Relaxed structures: amorphous SiO2/HfO2 with an oxide layer of 75% Y and 25% Ca

Each slab has the added oxide between SiO2 below and HfO2 above. Learned potentials melted, quenched and relaxed it. DFT then relaxed only its middle, for up to 12 steps.

A slab (Ca2Hf24O107Si24Y6), relaxed in r2SCAN:
163
Lattice="10.5 0 0 0 10.5 0 0 0 29" pbc="T T F"
O 4.413 2.258 5.341
O 3.94 5.146 5.391
O 2.058 3.404 5.529
O 4.41 7.723 5.645
O 5.436 10.142 5.732
O 2.868 0.084 5.801
O 1.858 6.798 5.8
O 9.622 7.086 5.849
Si 3.628 3.621 5.875
O 0.536 1.276 6.038
O 7.02 7.79 6.006
Si 4.308 0.776 6.089
Si 3.434 6.524 6.127
O 0.703 9.109 6.219
Si 5.616 8.594 6.296
O 10.113 3.799 6.37
Si 0.883 2.815 6.459
O 7.891 5.193 6.479
Si 0.564 7.515 6.477
Si 1.424 10.497 6.538
Si 8.194 6.815 6.6
Si 8.693 3.921 7.143
O 8.135 2.381 7.191
O 3.928 3.719 7.463
O 4.317 1.161 7.681
O 3.536 6.479 7.737
O 5.439 8.671 7.912
O 1.507 2.741 7.975
O 0.491 7.145 8.073
O 1.609 0.13 8.16
O 6.822 0.281 8.209
O 8.406 7.182 8.181
Si 4.563 2.6 8.418
Si 7.302 1.797 8.475
O 6.127 2.892 8.516
O 8.848 4.271 8.704
Si 1.221 1.483 8.962
Si 9.74 7.282 9.119
Si 6.03 9.64 9.063
Si 3.772 6.031 9.248
O 10.157 1.324 9.424
O 5.413 6.039 9.63
O 3.183 4.647 9.654
O 7.848 1.915 10.015
O 4.285 2.273 10.045
O 9.795 8.587 10.035
O 4.91 10.328 9.982
Si 9.037 4.725 10.201
O 3.076 7.21 10.157
O 6.817 8.75 10.166
O 9.806 6.103 10.254
O 1.851 1.666 10.427
Si 9.335 1.971 10.66
O 9.846 3.529 10.907
O 7.554 4.799 10.89
Si 4.703 1.01 11.039
Si 6.097 5.585 10.999
Ca 3.102 3.783 11.556
Si 2.53 6.845 11.623
Si 6.584 8.507 11.761
O 3.443 0.58 12
Si 1.89 1.06 11.954
O 5.293 4.58 11.969
O 1.762 5.473 11.983
O 6.47 6.862 11.981
O 5.841 1.442 12.097
Y 9.986 8.783 12.148
O 9.229 1.56 12.215
O 1.541 7.957 12.259
O 5.316 9.138 12.518
O 0.917 10.449 12.482
O 7.83 9.173 12.558
Y 7.092 3.215 12.747
O 3.762 6.9 12.699
O 1.751 2.398 12.853
Ca 3.186 9.119 13.591
Hf 10.396 2.69 13.723
O 8.926 3.986 13.698
O 9.63 7.038 13.745
Y 1.071 6.398 13.931
Y 6.477 10.389 13.922
Hf 5.154 6.221 13.987
O 6.328 4.571 14.385
O 6.98 1.907 14.574
O 4.32 0.418 14.846
O 0.977 4.258 14.771
O 3.628 4.795 14.758
O 6.808 7.21 14.816
Y 8.34 5.711 15.036
O 9.813 1.661 15.183
O 1.878 7.958 15.166
O 4.454 7.567 15.261
Y 4.949 2.818 15.375
Si 2.331 4.332 15.68
O 6.169 9.757 16.05
O 2.801 2.906 16.229
Hf 8.269 2.401 16.275
Si 4.682 10.387 16.364
Hf 2.964 7.534 16.727
O 6.39 3.081 16.826
O 2.059 5.536 16.786
Hf 6.301 7.735 16.782
O 8.925 4.136 16.958
O 7.75 6.358 17.078
O 4.621 1.25 17.249
O 3.871 9.277 17.187
O 4.815 6.497 17.547
O 1.478 0.536 17.582
O 8.1 1.189 17.764
O 7.472 8.733 18.087
Hf 2.558 2.091 18.177
O 1.677 7.881 18.278
Hf 5.934 2.214 18.647
O 1.377 3.614 18.591
O 4.264 3.401 18.657
Hf 8.243 5.251 18.668
Hf 1.379 5.514 18.852
Hf 1.52 9.798 19.086
Hf 8.205 10.169 19.085
O 6.819 3.873 19.215
Hf 5.004 5.248 19.155
O 10.014 5.858 19.439
O 10.164 10.335 19.525
O 2.979 0.679 19.591
O 3.159 5.876 19.612
O 6.693 6.258 19.559
O 6.542 0.612 19.652
O 1.392 2.297 21.225
O 4.894 2.295 21.222
O 8.394 2.295 21.223
O 1.393 7.548 21.232
O 4.892 7.546 21.227
O 8.398 7.545 21.23
O 1.395 5.022 21.424
O 4.894 5.021 21.423
O 8.397 5.02 21.422
O 1.395 10.27 21.422
O 4.896 10.269 21.419
O 8.399 10.268 21.422
Hf 3.146 0.884 21.707
Hf 6.648 0.883 21.707
Hf 10.146 0.884 21.709
Hf 3.145 6.136 21.715
Hf 6.646 6.134 21.713
Hf 10.145 6.136 21.716
Hf 1.394 3.548 22.811
Hf 4.894 3.546 22.808
Hf 8.395 3.546 22.808
Hf 1.395 8.801 22.815
Hf 4.896 8.799 22.811
Hf 8.397 8.798 22.813
O 3.147 2.253 23.178
O 6.645 2.254 23.176
O 10.142 2.252 23.181
O 3.144 4.694 23.238
O 6.645 4.694 23.236
O 10.145 4.693 23.238
O 3.151 7.505 23.187
O 6.643 7.506 23.182
O 10.143 7.503 23.19
O 3.145 9.947 23.235
O 6.647 9.946 23.234
O 10.148 9.945 23.238

A slab (Ca2Hf24O107Si24Y6), relaxed in r2SCAN:
163
Lattice="10.5 0 0 0 10.5 0 0 0 29" pbc="T T F"
O 0.461 9.756 5.108
O 0.655 1.933 5.213
O 9.621 7.134 5.303
O 3.019 0.403 5.541
O 9.746 4.379 5.607
Si 1.363 0.512 5.717
Si 9.87 8.713 5.801
O 8.379 9.39 5.791
Si 10.28 2.947 6.198
O 5.738 10.232 6.22
Si 9.252 5.818 6.251
Si 4.124 10.233 6.598
O 8.962 2.128 6.736
O 7.651 5.815 6.656
O 4.944 6.432 6.734
O 3.642 8.702 6.659
Si 7.14 9.61 6.848
O 2.16 6.698 7.197
O 1.25 0.537 7.334
O 0.056 8.493 7.254
Si 6.43 6.566 7.449
Si 3.674 7.267 7.369
O 0.745 3.134 7.514
O 6.796 8.162 7.512
O 10.139 5.967 7.607
Si 0.728 7.141 7.85
O 7.773 0.113 7.962
O 4.055 0.388 8.092
Si 8.644 1.46 8.188
Si 0.999 1.764 8.37
O 10.053 1.343 9.01
O 6.143 5.999 8.97
O 3.961 7.389 8.965
O 7.674 2.4 9.059
O 0.913 7.348 9.436
O 2.154 1.578 9.478
Si 3.48 0.628 9.568
O 3.424 9.668 10.296
Si 3.874 8.088 10.406
O 4.455 1.572 10.479
Si 6.455 6.611 10.488
O 7.863 7.255 10.835
Y 7.034 2.19 10.978
Si 1.186 7.1 11.001
O 5.348 7.756 10.97
O 2.759 7.329 11.292
O 6.223 5.262 11.409
O 0.701 5.633 11.454
O 8.647 1.28 11.831
O 0.41 8.256 11.866
Si 4.449 1.689 12.135
O 10.478 3.148 12.133
O 0.608 0.399 12.199
O 5.278 3.109 12.253
O 5.652 0.59 12.371
Si 10.05 1.606 12.521
Si 0.18 4.685 12.681
Si 5.521 4.67 12.749
Y 8.52 8.059 12.744
O 3.201 1.557 13.043
Si 0.78 9.466 12.996
O 9.176 5.348 13.05
O 4.251 5.371 13.316
O 7.115 9.333 13.717
O 6.753 4.491 13.846
Si 6.173 0.126 13.901
O 2.106 9.363 13.86
O 1.079 4.756 13.983
O 10.013 9.174 13.966
O 9.909 1.613 14.146
Si 8.093 5.351 14.298
O 6.803 1.461 14.49
O 7.743 6.912 14.51
O 4.967 9.982 14.809
Y 2.963 0.6 14.957
Y 3.039 5.385 15.1
Si 9.738 0.783 15.554
O 2.518 3.048 15.591
O 8.573 4.604 15.615
Y 6.287 8.293 15.781
Ca 0.161 3.633 15.872
O 0.845 0.542 16.005
Y 6.878 2.952 16.003
O 4.809 6.739 16.088
Ca 0.223 8.477 16.091
O 8.836 10.065 16.172
O 1.454 6.393 16.259
O 4.599 1.645 16.406
O 8.965 1.989 16.384
O 4.875 4.111 16.37
Si 3.645 3.031 16.757
O 2.996 4.499 17.707
O 6.335 9.641 17.664
O 6.943 4.495 17.919
Hf 5.033 5.805 17.881
O 6.862 7.06 17.858
O 3.21 9.964 17.915
O 6.808 1.766 18.025
O 10.239 4.595 17.981
O 10.098 7.172 18.014
O 3.057 2.106 18.097
O 10.43 9.809 18.113
Hf 8.647 0.631 18.171
Hf 1.456 5.946 18.222
Hf 4.997 0.561 18.253
O 10.373 1.811 18.317
O 3.284 6.983 18.281
Hf 8.518 5.756 18.407
Hf 1.506 0.543 18.498
O 4.955 4.345 19.499
Hf 6.659 8.424 19.474
O 8.37 9.607 19.525
Hf 6.746 3.192 19.563
Hf 10.264 3.283 19.647
Hf 3.293 8.486 19.59
Hf 10.21 8.467 19.607
Hf 3.179 3.384 19.686
O 1.491 4.452 19.827
O 4.988 9.636 19.799
O 8.505 4.389 19.89
O 1.574 9.627 19.928
O 5.014 1.827 19.955
O 8.475 1.849 19.99
O 1.375 7.128 19.977
O 5.126 7.072 19.96
O 8.46 7.076 20.014
O 1.585 1.864 20.111
O 3.248 2.987 21.696
O 6.75 2.988 21.696
O 10.251 2.985 21.699
O 3.252 8.237 21.694
O 6.754 8.238 21.693
O 10.254 8.238 21.692
O 3.251 0.46 21.889
O 6.753 0.462 21.89
O 10.251 0.459 21.892
O 3.252 5.71 21.892
O 6.749 5.71 21.891
O 10.248 5.71 21.893
Hf 1.5 1.574 22.18
Hf 5.002 1.575 22.178
Hf 8.502 1.575 22.181
Hf 1.5 6.824 22.176
Hf 5.001 6.825 22.177
Hf 8.498 6.824 22.179
Hf 3.25 4.237 23.281
Hf 6.748 4.238 23.281
Hf 10.249 4.238 23.282
Hf 3.251 9.488 23.278
Hf 6.752 9.489 23.278
Hf 10.251 9.485 23.28
O 1.5 8.192 23.647
O 5.003 8.194 23.648
O 8.501 8.193 23.649
O 1.501 0.133 23.706
O 5 0.134 23.703
O 8.5 0.134 23.708
O 1.501 2.942 23.653
O 5 2.941 23.651
O 8.502 2.943 23.653
O 1.5 5.383 23.704
O 5 5.384 23.705
O 8.497 5.383 23.707

A slab (Ca2Hf24O107Si24Y6), relaxed in r2SCAN:
163
Lattice="10.5 0 0 0 10.5 0 0 0 29" pbc="T T F"
O 3.448 8.718 5.135
O 0.634 7.739 5.289
O 6.03 9.548 5.264
O 8.596 8.468 5.623
O 4.009 0.845 5.731
Si 4.506 9.771 5.846
O 7.993 0.663 5.896
Si 2.166 7.961 5.861
O 9.42 3.087 6.014
Si 7.485 9.611 6.037
O 9.349 5.873 6.106
O 2.666 6.396 6.087
O 3.148 3.468 6.198
Si 9.773 7.464 6.179
O 10.472 0.589 6.28
Si 9.185 1.55 6.574
Si 3.411 1.947 6.793
Si 9.834 4.478 6.82
Si 2.521 4.906 6.795
O 0.948 4.583 6.969
O 1.863 9.152 6.975
Si 1.078 0.036 7.336
O 4.611 9.432 7.444
O 2.069 1.305 7.452
O 7.209 9.273 7.6
O 10.144 7.732 7.756
O 4.399 2.02 8.091
O 8.902 1.745 8.174
O 3.348 5.159 8.152
O 9.188 4.302 8.308
Si 5.838 8.989 8.398
O 0.243 10.16 8.676
O 5.655 7.423 8.787
Si 0.166 8.54 9.076
O 0.571 2.788 9.248
Si 9.416 2.926 9.157
Si 4.569 2.477 9.633
O 1.69 8.155 9.553
Si 3.67 5.157 9.694
O 4.834 4.052 9.91
O 5.576 9.47 9.934
O 3.018 2.137 10.246
Si 1.701 3.109 10.322
O 2.335 4.582 10.435
O 4.024 6.49 10.402
Si 5.053 7.802 10.381
O 9.834 8.095 10.446
O 5.66 1.772 10.554
O 8.727 2.8 10.57
Si 2.136 8.653 11.047
O 10.446 5.565 11.191
O 3.735 8.629 11.243
O 1.732 10.184 11.344
Ca 4.351 0.274 11.593
O 6.028 7.443 11.645
O 0.821 3.037 11.737
Si 10.303 7.122 11.717
Y 7.372 2.139 12.079
O 1.351 7.662 12.122
Si 0.038 4.422 12.34
Y 0.854 0.996 12.747
O 6.216 0.407 12.949
O 3.267 1.797 13.062
O 9.175 4.119 13.103
O 9.491 7.023 13.085
Si 5.646 7.132 13.194
O 9.211 0.828 13.308
O 1.279 4.867 13.393
O 4.267 6.239 13.378
O 6.102 3.27 13.525
Y 4.066 4.008 13.478
O 6.823 6.299 13.857
O 5.375 8.587 13.942
Si 6.068 10.019 14.287
O 1.723 10.339 14.306
Hf 8.593 5.82 14.547
Y 2.443 7.056 14.563
Si 8.754 0.446 14.813
O 1.482 2.641 14.843
O 7.582 9.814 14.897
Hf 3.115 1.328 14.97
Si 1.202 4.237 14.969
O 5.059 0.394 15.304
O 8.114 1.737 15.547
Hf 6.512 2.894 15.502
O 4.302 3.017 15.474
O 10.297 4.738 15.512
O 2.545 4.986 15.535
O 0.897 8.225 15.459
O 10.063 0.096 15.807
O 7.538 4.456 15.838
Si 1.135 9.763 15.837
O 8.658 7.178 15.986
O 3.592 7.795 16.153
O 2.362 0.189 16.54
O 5.877 2.521 17.495
Ca 9.333 3.993 17.464
Y 4.056 4.041 17.563
Hf 9.41 7.759 17.632
O 0.548 9.321 17.641
Y 4.547 0.514 17.733
O 0.465 2.344 17.673
O 5.759 9.131 17.693
O 5.178 5.93 17.842
O 10.324 6.028 17.899
Hf 4.223 7.752 17.936
Hf 9.867 0.674 17.97
O 8.552 9.64 18.341
O 3.299 2.115 18.501
O 8.451 1.831 18.608
O 2.35 4.461 18.729
O 7.851 7.298 18.886
O 3.422 9.575 18.858
O 7.768 4.337 19.026
O 2.507 7.274 18.961
Hf 1.553 2.618 19.287
Hf 6.784 2.572 19.338
Hf 6.856 9.175 19.313
Hf 6.526 5.816 19.353
Hf 1.089 5.865 19.367
Hf 1.606 9.146 19.388
O 0.531 0.584 19.701
O 5.896 0.599 19.663
O 5.349 4.08 19.848
O 0.165 4.075 19.911
O 0.146 7.731 19.88
O 5.476 7.652 19.886
O 1.433 2.379 21.489
O 6.683 2.369 21.491
O 1.435 5.868 21.484
O 6.684 5.871 21.487
O 1.435 9.371 21.489
O 6.685 9.365 21.49
O 4.158 2.369 21.683
O 9.406 2.374 21.681
O 4.16 5.869 21.68
O 9.409 5.871 21.677
O 4.159 9.368 21.681
O 9.411 9.374 21.683
Hf 0.023 0.625 21.973
Hf 5.274 0.618 21.974
Hf 0.026 4.123 21.971
Hf 5.274 4.12 21.973
Hf 0.026 7.62 21.968
Hf 5.277 7.618 21.974
Hf 2.689 2.37 23.072
Hf 7.94 2.371 23.073
Hf 2.69 5.868 23.069
Hf 7.943 5.869 23.071
Hf 2.691 9.367 23.071
Hf 7.941 9.369 23.072
O 1.397 0.626 23.443
O 6.646 0.62 23.443
O 1.398 4.126 23.446
O 6.649 4.123 23.443
O 1.399 7.62 23.44
O 6.649 7.62 23.447
O 3.837 0.617 23.496
O 9.087 0.622 23.499
O 3.839 4.119 23.497
O 9.09 4.121 23.496
O 3.839 7.618 23.497
O 9.091 7.619 23.493

A slab (Ca2Hf24O107Si24Y6), relaxed in r2SCAN:
163
Lattice="10.5 0 0 0 10.5 0 0 0 29" pbc="T T F"
O 6.463 9.793 5.23
O 0.962 0.732 5.284
O 8.982 10.395 5.291
O 3.79 0.089 5.512
O 9.45 2.54 5.532
O 8.366 7.775 5.468
O 7.145 3.904 5.611
O 9.337 5.275 5.841
Si 7.912 9.303 5.809
Si 9.97 1.032 5.891
O 4.889 5.607 5.914
O 4.597 8.189 5.958
Si 2.286 0.317 6.148
Si 5.062 9.721 6.068
O 4.737 3.018 6.154
Si 8.681 3.822 6.179
Si 5.747 4.28 6.346
Si 9.066 6.73 6.523
Si 4.341 6.861 6.819
O 0.046 7.358 6.853
O 1.889 9.407 6.859
O 2.49 1.681 7.021
O 2.732 6.909 7.164
Si 3.699 2.698 7.344
Si 1.471 7.931 7.417
O 7.829 9.237 7.443
O 9.979 0.842 7.507
O 5.452 10.163 7.607
O 8.748 3.639 7.799
O 8.011 6.479 7.783
O 3.157 4.156 7.884
O 6.177 4.528 7.897
O 5.326 6.929 8.129
O 0.675 4.201 8.523
Si 6.609 5.971 8.503
Si 6.807 9.943 8.497
O 4.516 2.015 8.563
O 7.75 0.673 9.02
Si 9.389 0.821 9.004
O 1.44 8.236 8.986
Si 9.705 3.695 9.09
Si 2.154 4.073 9.209
O 9.796 2.209 9.717
O 10.148 10.144 9.762
O 2.463 2.591 9.919
O 6.184 9.283 9.857
Si 3.976 2.019 10.07
O 6.813 5.981 10.088
Si 0.557 8.875 10.166
O 9.009 4.568 10.257
O 2.388 5.103 10.425
O 4.037 0.478 10.778
O 10.16 7.74 10.752
O 5.005 2.884 10.913
Si 7.838 5.279 11.123
Si 5.494 9.781 11.223
O 1.671 9.468 11.28
O 4.263 8.883 11.812
Si 3.051 9.993 11.894
O 6.855 4.329 12.098
Si 2.61 4.921 12.072
Si 5.311 3.709 12.277
O 4.253 4.949 12.314
O 8.499 6.182 12.257
O 6.46 10.368 12.299
O 2.046 3.542 12.698
Y 10.432 7.28 12.781
O 1.796 6.048 12.905
O 2.868 0.261 13.277
O 9.726 9.181 13.464
O 5.332 2.77 13.553
Y 7.746 9.718 14.032
Y 7.79 5.312 14.18
Ca 0.595 0.075 14.4
O 9.405 3.859 14.424
O 6.65 7.556 14.484
Y 1.226 4.142 14.583
Y 4.354 1.277 14.731
O 9.613 6.561 14.678
O 8.88 0.913 14.805
O 4.016 7.473 15.04
O 5.519 9.809 15.182
Si 5.449 8.19 15.367
O 3.003 2.726 15.512
O 1.686 8.747 15.479
Hf 9.03 2.518 15.808
O 1.809 6.02 15.848
Si 2.59 7.46 15.803
O 0.564 2.382 15.861
O 7.053 2.966 16.148
O 7.74 5.783 16.278
O 8.152 9.065 16.299
Hf 9.022 7.268 16.362
O 5.61 7.916 17.053
Hf 2.123 2.195 17.227
O 3.416 0.613 17.251
O 10.245 4.756 17.5
O 2.909 7.476 17.485
O 0.082 7.631 17.689
Ca 1.721 9.437 17.733
O 0.657 0.793 17.797
O 5.106 4.061 17.827
O 6.058 0.711 17.925
O 2.337 4.132 17.907
Y 6.392 5.854 17.877
Hf 6.898 9.373 17.921
Hf 1.415 5.888 17.982
O 8.755 2.174 18.102
Hf 6.685 2.683 18.058
O 7.927 7.41 18.413
O 7.6 4.34 18.954
O 8.459 9.812 19.093
Hf 4.286 0.626 19.173
Hf 9.878 0.798 19.244
Hf 9.52 4.134 19.221
O 3.017 2.211 19.263
Hf 3.853 4.086 19.369
Hf 4 7.691 19.395
Hf 9.544 7.959 19.418
O 3.116 9.473 19.472
O 2.781 6.001 19.558
O 5.616 9.226 19.631
O 5.482 2.446 19.827
O 0.002 6 19.756
O 5.346 6.107 19.786
O 0.339 9.472 19.815
O 0.165 2.579 19.86
O 9.533 0.738 21.445
O 9.533 4.234 21.445
O 9.535 7.732 21.442
O 4.28 0.733 21.459
O 4.28 4.222 21.466
O 4.283 7.72 21.459
O 6.803 0.734 21.643
O 6.805 4.232 21.648
O 1.561 7.735 21.649
O 6.806 7.731 21.639
O 1.558 0.734 21.654
O 1.558 4.232 21.658
Hf 0.442 2.485 21.937
Hf 5.685 2.482 21.945
Hf 0.443 5.984 21.933
Hf 5.688 5.98 21.944
Hf 0.445 9.484 21.934
Hf 5.69 9.481 21.936
Hf 3.025 0.73 23.046
Hf 8.274 0.735 23.028
Hf 3.023 4.229 23.05
Hf 8.277 4.235 23.03
Hf 3.025 7.73 23.044
Hf 8.276 7.734 23.025
O 4.316 2.475 23.423
O 9.564 2.488 23.402
O 4.316 5.979 23.418
O 9.565 5.988 23.397
O 4.317 9.476 23.407
O 9.564 9.485 23.395
O 1.873 2.482 23.474
O 7.125 2.484 23.464
O 1.873 5.985 23.47
O 7.125 5.987 23.464
O 1.874 9.482 23.471
O 7.125 9.484 23.457

A slab (Ca2Hf24O107Si24Y6), relaxed in r2SCAN:
163
Lattice="10.5 0 0 0 10.5 0 0 0 29" pbc="T T F"
O 3.967 4.629 5.061
O 3.258 1.998 5.296
O 1.226 3.705 5.352
O 4.621 7.228 5.394
Si 2.859 3.557 5.656
O 6.643 5.344 5.724
Si 5.016 5.669 5.808
O 9.648 1.973 6.124
O 9.304 4.615 6.104
O 6.356 9.007 6.058
O 3.869 9.921 6.112
O 8.404 7.239 6.162
Si 10.417 3.417 6.334
Si 4.815 8.59 6.328
O 8.76 9.915 6.285
Si 3.644 0.997 6.543
Si 8.084 5.656 6.489
Si 7.81 8.662 6.69
Si 8.967 0.831 7.073
O 5.014 1.647 7.131
O 2.965 3.715 7.267
O 4.716 5.544 7.386
O 7.546 1.38 7.631
O 2.458 1.23 7.685
O 0.539 3.223 7.853
O 4.599 8.04 7.857
O 2.336 6.853 8.041
O 8.011 5.58 8.117
Si 2.073 2.758 8.219
Si 6.07 1.26 8.278
Si 3.93 6.607 8.283
O 7.625 8.585 8.323
O 9.85 0.458 8.367
O 5.637 10.237 8.647
O 10.43 6.488 8.841
O 0.984 8.976 8.933
Si 1.204 7.395 9.066
Si 9.12 5.62 9.326
Si 6.616 9.189 9.445
O 6.173 2.311 9.474
Si 0.196 10.257 9.586
O 2.27 3.252 9.705
O 4.056 6.14 9.832
O 9.563 4.246 9.955
O 1.049 0.882 10.279
O 5.72 8.177 10.307
O 8.273 6.432 10.527
O 1.697 7.126 10.622
O 7.462 9.888 10.649
Y 0.514 2.878 10.802
Si 6.026 2.948 10.916
O 9.912 9.641 10.945
O 4.523 3.485 10.959
Si 3.118 6.525 11.074
O 7.029 4.178 11.247
Si 7.391 5.684 11.632
Si 8.549 9.655 11.828
O 3.784 7.732 11.934
Si 5.424 7.945 11.885
O 6.306 1.808 12.009
Si 3.495 3.731 12.136
O 2.895 5.292 12.099
O 6.117 6.485 12.175
O 2.14 2.952 12.436
O 8.695 8.273 12.736
O 10.159 3.605 12.783
O 8.293 0.387 12.911
O 5.838 9.034 12.942
O 8.378 5.568 13.055
Si 7.151 1.495 13.348
Ca 1.761 8.563 13.29
O 4.353 3.657 13.515
O 0.325 6.725 13.468
Si 8.956 4.039 13.705
Si 9.258 7.039 13.661
O 7.822 2.922 13.849
Y 1.366 4.499 14.012
O 6.071 1.158 14.515
O 3.351 8.109 14.683
O 3.477 0.545 14.908
Y 5.009 9.458 14.899
Hf 4.314 2.361 14.958
O 9.658 4.546 15.065
O 8.792 7.177 15.187
O 2.203 2.77 15.34
O 0.814 9.176 15.524
O 2.203 5.441 15.79
O 9.017 0.367 16.172
Y 1.806 0.594 16.313
Y 2.215 7.567 16.393
O 4.553 3.567 16.5
Y 9.442 8.793 16.537
O 5.989 8.992 16.844
Hf 9.371 5.222 17.032
Hf 2.55 3.936 17.058
O 3.1 9.557 17.238
O 8.386 3.495 17.337
O 0.115 6.878 17.396
O 0.5 3.936 17.471
Hf 8.577 1.519 17.616
O 2.829 1.925 17.83
O 7.661 6.086 17.891
O 6.6 1.637 17.985
Ca 6.183 3.861 18.002
O 3.801 7.052 17.958
Hf 4.66 8.873 18.192
O 0.032 1.498 18.388
O 10.405 9.061 18.665
O 2.642 4.721 18.94
O 8.363 0.183 19.291
O 9.796 5.281 19.289
Hf 0.075 3.434 19.416
Hf 0.03 7.155 19.464
O 4.844 10.419 19.504
Hf 3.276 1.348 19.662
O 5.514 5.255 19.673
Hf 3.658 6.136 19.716
Hf 6.989 6.608 19.683
Hf 6.527 0.914 19.796
Hf 10.469 0.144 19.856
O 1.914 10.459 19.948
O 5.415 7.84 19.997
O 1.889 7.39 20.139
O 5.192 2.42 20.18
O 8.896 2.665 20.174
O 8.69 7.705 20.215
O 1.735 2.66 20.265
O 0.027 1.282 21.812
O 3.531 1.282 21.816
O 7.028 1.284 21.815
O 0.029 6.531 21.812
O 3.531 6.532 21.815
O 7.024 6.533 21.817
O 0.03 3.807 22.007
O 3.532 3.809 22.008
O 7.026 3.81 22.009
O 0.029 9.059 22.007
O 3.531 9.059 22.008
O 7.027 9.06 22.006
Hf 1.781 2.693 22.295
Hf 5.278 2.692 22.299
Hf 8.778 2.693 22.296
Hf 1.779 7.944 22.294
Hf 5.279 7.942 22.297
Hf 8.778 7.944 22.296
Hf 0.03 0.031 23.396
Hf 3.531 0.028 23.399
Hf 7.03 0.029 23.399
Hf 0.03 5.279 23.395
Hf 3.531 5.279 23.398
Hf 7.028 5.278 23.4
O 1.775 1.324 23.769
O 5.283 1.323 23.775
O 8.781 1.323 23.771
O 1.782 4.131 23.822
O 5.277 4.128 23.83
O 8.778 4.129 23.822
O 1.776 6.573 23.765
O 5.279 6.572 23.773
O 8.781 6.57 23.766
O 1.782 9.383 23.82
O 5.28 9.38 23.826
O 8.778 9.381 23.822

A slab (Ca2Hf24O107Si24Y6), relaxed in r2SCAN:
163
Lattice="10.5 0 0 0 10.5 0 0 0 29" pbc="T T F"
O 2.502 4.258 5.175
O 5.231 5.897 5.397
O 10.445 3.09 5.593
Si 3.899 4.96 5.824
O 7.493 2.953 6.019
O 7.966 6.501 6.054
Si 1.437 3.488 6.188
O 4.702 3.563 6.152
Si 9.06 3.06 6.534
Si 6.396 6.218 6.541
O 0.376 6.528 6.567
O 3.147 6.063 6.797
O 2.119 2.193 6.852
Si 6.14 3.351 6.901
Si 9.309 6.097 6.937
O 9.16 4.525 7.178
O 5.918 7.503 7.397
O 1.319 4.409 7.548
O 6.425 4.864 7.478
Si 1.668 5.991 7.487
O 9.197 1.808 7.567
O 5.834 2.175 7.971
O 5.696 10.062 8.135
O 3.481 0.656 8.217
Si 2.323 1.757 8.404
O 9.209 6.753 8.385
Si 5.029 0.92 8.635
Si 6.169 8.598 8.556
O 7.749 8.847 8.748
O 0.892 1.212 8.926
Si 9.854 1.72 9.049
O 1.892 6.64 8.967
O 2.836 2.905 9.45
Si 8.625 7.728 9.535
O 9.709 3.069 9.843
O 9.228 0.467 9.89
O 5.5 8.45 10.004
O 5.17 0.72 10.249
Ca 7.995 4.205 10.302
Si 2.245 6.438 10.51
O 9.684 8.478 10.465
O 7.84 6.751 10.613
O 3.847 6.486 10.693
Si 2.636 3.539 10.937
O 3.311 9.518 10.875
Si 4.919 9.714 10.925
O 1.72 4.948 10.973
Si 9.807 9.985 11.022
O 1.548 7.593 11.385
O 0.903 10.187 11.402
O 4.073 4.082 11.46
O 7.142 2.9 11.699
Si 2.089 9.081 11.811
O 1.963 2.599 12.039
Si 4.404 5.612 11.962
O 6.016 5.728 12.029
Si 7.456 6.424 12.209
O 5.565 9.571 12.35
O 8.589 5.264 12.528
O 9.174 10.365 12.455
Y 0.413 1.494 12.967
Si 6.725 2.718 13.189
O 3.56 6.071 13.258
O 7.519 7.45 13.408
O 2.372 9.135 13.362
O 10.283 3.522 13.562
Y 7.294 9.67 13.551
O 5.266 3.274 13.651
Ca 1.805 4.673 13.703
O 6.986 1.264 13.829
Si 8.997 4.406 13.886
O 7.722 3.525 14.311
O 1.324 1.208 14.887
Y 3.027 7.78 14.895
Si 4.818 4.04 15.026
O 3.21 3.749 15.16
O 9.24 5.352 15.189
O 1.148 6.462 15.193
O 5.468 5.461 15.252
O 5.035 8.149 15.614
Y 6.96 6.955 15.732
O 7.353 9.409 15.709
O 5.137 0.441 15.788
O 9.65 0.033 16.027
Si 0.75 0.2 16.038
Y 7.036 1.485 16.022
Si 10.262 6.401 16.02
Y 3.403 1.626 16.11
O 1.793 9.423 16.086
O 5.406 3.086 16.247
O 9.215 7.612 16.221
Hf 5.366 9.415 17.125
O 1.168 0.854 17.484
O 0.035 5.74 17.52
Hf 8.709 9.314 17.49
O 7.203 5.384 17.723
O 7.048 0.151 17.789
O 6.967 8.042 17.752
O 3.619 8.136 17.846
O 3.778 0.158 17.869
O 7.405 2.805 17.901
O 0.17 3.218 17.944
O 3.717 5.324 17.9
O 3.508 2.812 17.985
O 0.19 8.631 18.107
Hf 5.445 4.188 18.157
Hf 8.908 4.235 18.337
Hf 1.97 4.257 18.315
Hf 2.087 9.472 18.285
O 9.177 0.45 19.023
Hf 7.277 1.401 19.446
Hf 0.289 1.624 19.36
Hf 3.768 6.85 19.413
Hf 7.104 6.896 19.444
Hf 0.101 7.072 19.425
Hf 3.836 1.434 19.527
O 1.794 5.769 19.534
O 5.481 5.631 19.616
O 8.98 5.695 19.648
O 1.968 0.422 19.77
O 5.533 0.495 19.809
O 5.469 2.99 19.779
O 8.804 8.209 19.776
O 8.978 2.926 19.911
O 1.901 3.048 19.909
O 5.42 8.104 19.912
O 1.976 8.194 19.906
O 0.189 1.824 21.544
O 3.686 1.824 21.544
O 7.188 1.827 21.543
O 0.19 7.075 21.546
O 3.688 7.075 21.547
O 7.191 7.076 21.546
O 0.195 4.352 21.741
O 3.693 4.351 21.74
O 7.194 4.353 21.738
O 0.193 9.6 21.74
O 3.692 9.6 21.74
O 7.193 9.602 21.738
Hf 1.943 3.236 22.03
Hf 5.443 3.238 22.028
Hf 8.943 3.238 22.028
Hf 1.942 8.487 22.032
Hf 5.442 8.488 22.029
Hf 8.942 8.488 22.03
Hf 0.193 0.573 23.128
Hf 3.693 0.574 23.129
Hf 7.194 0.574 23.127
Hf 0.195 5.823 23.131
Hf 3.695 5.821 23.131
Hf 7.195 5.822 23.13
O 1.939 1.866 23.503
O 5.44 1.867 23.499
O 8.94 1.867 23.5
O 1.94 7.116 23.506
O 5.441 7.117 23.502
O 8.943 7.117 23.504
O 1.946 4.675 23.555
O 5.446 4.676 23.554
O 8.944 4.676 23.554
O 1.944 9.925 23.554
O 5.445 9.926 23.553
O 8.943 9.926 23.554
